Relaxed structures from a DFT study of the coincidence interface of C54 TiSi2(001) with Ru(0001)

They can include metastable forms and reference structures, such as a clean host or a free molecule. Learned potentials proposed many of the starting structures, and made any amorphous part.

A slab (Ru48Si56Ti28), relaxed in r2SCAN with the first 24 atoms held:
132
Lattice="9.5153 0 0 4.7153 8.2648 0 0 0 34.1803" pbc="T T F"
Ru 0.071 0.02 14.944
Ru 4.828 0.02 14.944
Ru 4.802 2.753 14.901
Ru 9.56 2.753 14.901
Ru 2.428 4.152 14.944
Ru 7.186 4.152 14.944
Ru 7.16 6.886 14.901
Ru 11.918 6.886 14.901
Ru 2.451 1.391 14.982
Ru 7.209 1.391 14.982
Ru 4.809 5.523 14.982
Ru 9.566 5.523 14.982
Si 1.7 2.829 16.874
Si 6.458 2.829 16.874
Si 4.114 4.127 16.878
Si 8.872 4.127 16.878
Si 4.058 6.962 16.874
Si 8.815 6.962 16.874
Si 6.472 8.259 16.878
Si 11.229 8.259 16.878
Ti 4.128 1.396 17.049
Ti 8.885 1.396 17.049
Ti 6.485 5.529 17.049
Ti 11.243 5.529 17.049
Ti 2.625 1.085 6.549
Ti 9.566 5.504 6.528
Ti 7.374 1.71 6.563
Si 9.77 2.687 6.643
Si 2.395 3.947 6.65
Si 7.011 4.282 6.648
Ti 4.437 5.534 6.552
Si 11.887 7.103 6.65
Si 0.064 0.016 6.703
Si 5.009 0.071 6.65
Si 4.808 2.778 6.702
Si 7.027 6.772 6.651
Ru 8.768 4.141 8.475
Ru 11.135 5.521 8.483
Ru 8.761 6.888 8.484
Ru 1.649 0.019 8.619
Ru 6.443 0.07 8.613
Ru 4.019 1.395 8.62
Ru 8.777 1.378 8.622
Ru 1.677 2.704 8.611
Ru 6.392 2.757 8.622
Ru 4.021 4.143 8.623
Ru 6.313 5.523 8.617
Ru 4.007 6.896 8.622
Ru 9.575 2.78 10.721
Ru 2.41 4.147 10.724
Ru 7.194 4.157 10.724
Ru 9.556 5.517 10.67
Ru 7.181 6.884 10.719
Ru 11.909 6.892 10.722
Ru 9.548 8.259 10.723
Ru 0.069 0.012 10.77
Ru 2.444 1.381 10.761
Ru 7.201 1.396 10.763
Ru 4.81 2.763 10.769
Ru 4.788 5.521 10.764
Ru 1.669 0 12.808
Ru 6.414 0.004 12.812
Ru 4.025 1.37 12.832
Ru 8.782 1.395 12.83
Ru 1.637 2.769 12.812
Ru 6.407 2.773 12.81
Ru 4.004 4.146 12.811
Ru 8.78 4.15 12.801
Ru 6.384 5.515 12.833
Ru 11.127 5.516 12.824
Ru 3.986 6.892 12.811
Ru 8.761 6.886 12.801
Si 0.662 0.787 19.122
Si 5.42 0.787 19.121
Si 2.932 2.161 19.132
Si 7.69 2.161 19.133
Ti 5.356 3.544 19.095
Ti 10.113 3.543 19.096
Si 3.022 4.923 19.124
Si 7.78 4.923 19.124
Si 5.287 6.288 19.137
Si 10.044 6.288 19.137
Ti 7.711 7.673 19.096
Ti 12.469 7.673 19.095
Si 3.04 0.802 21.25
Si 7.797 0.802 21.249
Si 5.331 2.145 21.244
Si 10.089 2.145 21.244
Ti 2.98 3.541 21.261
Ti 7.738 3.542 21.261
Si 5.4 4.932 21.261
Si 10.157 4.932 21.261
Si 7.687 6.278 21.255
Si 12.445 6.278 21.254
Ti 5.348 7.667 21.262
Ti 10.106 7.668 21.261
Si 4.152 0.078 23.358
Si 8.909 0.078 23.358
Ti 1.803 1.47 23.376
Ti 6.561 1.471 23.375
Si 4.215 2.863 23.358
Si 8.973 2.863 23.358
Si 6.516 4.222 23.408
Si 11.273 4.221 23.407
Ti 4.161 5.603 23.384
Ti 8.919 5.603 23.385
Si 6.567 6.984 23.407
Si 11.324 6.984 23.407
Si 1.74 0.101 25.531
Si 6.498 0.102 25.53
Ti 4.183 1.47 25.481
Ti 8.941 1.47 25.481
Si 1.868 2.838 25.532
Si 6.625 2.838 25.531
Si 4.188 4.191 25.499
Si 8.946 4.191 25.5
Si 4.136 7.013 25.5
Si 8.893 7.013 25.5
Ti 6.541 5.603 25.603
Ti 11.299 5.603 25.603
Ti 5.458 3.558 27.637
Ti 10.215 3.557 27.637
Si 3.191 4.797 27.64
Si 7.95 4.797 27.64
Si 5.13 6.407 27.641
Si 9.888 6.406 27.641
Ti 7.624 7.648 27.638
Ti 12.379 7.645 27.636
Si 0.533 0.852 27.696
Si 5.292 0.852 27.695
Si 3.075 2.089 27.696
Si 7.83 2.087 27.695
